Relaxed crystal structures

LaPaS4 (R-3m), relaxed in r2SCANh:
{"group": "R-3m", "cell": {"a": 4.726, "c": 22.499}, "sites": [["La", "3a", 0, 0, 0], ["Pa", "3b", 0, 0, 0.5], ["S", "6c", 0, 0, 0.136], ["S", "6c", 0, 0, 0.3822]]}

LaPaTe4 (R-3m), relaxed in r2SCANh:
{"group": "R-3m", "cell": {"a": 5.374, "c": 25.173}, "sites": [["La", "3a", 0, 0, 0], ["Pa", "3b", 0, 0, 0.5], ["Te", "6c", 0, 0, 0.1371], ["Te", "6c", 0, 0, 0.38]]}

LaPaSe4 (R-3m), relaxed in r2SCANh:
{"group": "R-3m", "cell": {"a": 4.961, "c": 23.453}, "sites": [["La", "3a", 0, 0, 0], ["Pa", "3b", 0, 0, 0.5], ["Se", "6c", 0, 0, 0.1361], ["Se", "6c", 0, 0, 0.3813]]}

ScPaS4 (R-3m), relaxed in r2SCANh:
{"group": "R-3m", "cell": {"a": 4.617, "c": 20.832}, "sites": [["Sc", "3a", 0, 0, 0], ["Pa", "3b", 0, 0, 0.5], ["S", "6c", 0, 0, 0.1283], ["S", "6c", 0, 0, 0.3725]]}

ScPaSe4 (R-3m), relaxed in r2SCANh:
{"group": "R-3m", "cell": {"a": 4.852, "c": 21.892}, "sites": [["Sc", "3a", 0, 0, 0], ["Pa", "3b", 0, 0, 0.5], ["Se", "6c", 0, 0, 0.1282], ["Se", "6c", 0, 0, 0.372]]}

YPaTe4 (R-3m), relaxed in r2SCANh:
{"group": "R-3m", "cell": {"a": 5.254, "c": 25.213}, "sites": [["Y", "3a", 0, 0, 0], ["Pa", "3b", 0, 0, 0.5], ["Te", "6c", 0, 0, 0.1313], ["Te", "6c", 0, 0, 0.3779]]}
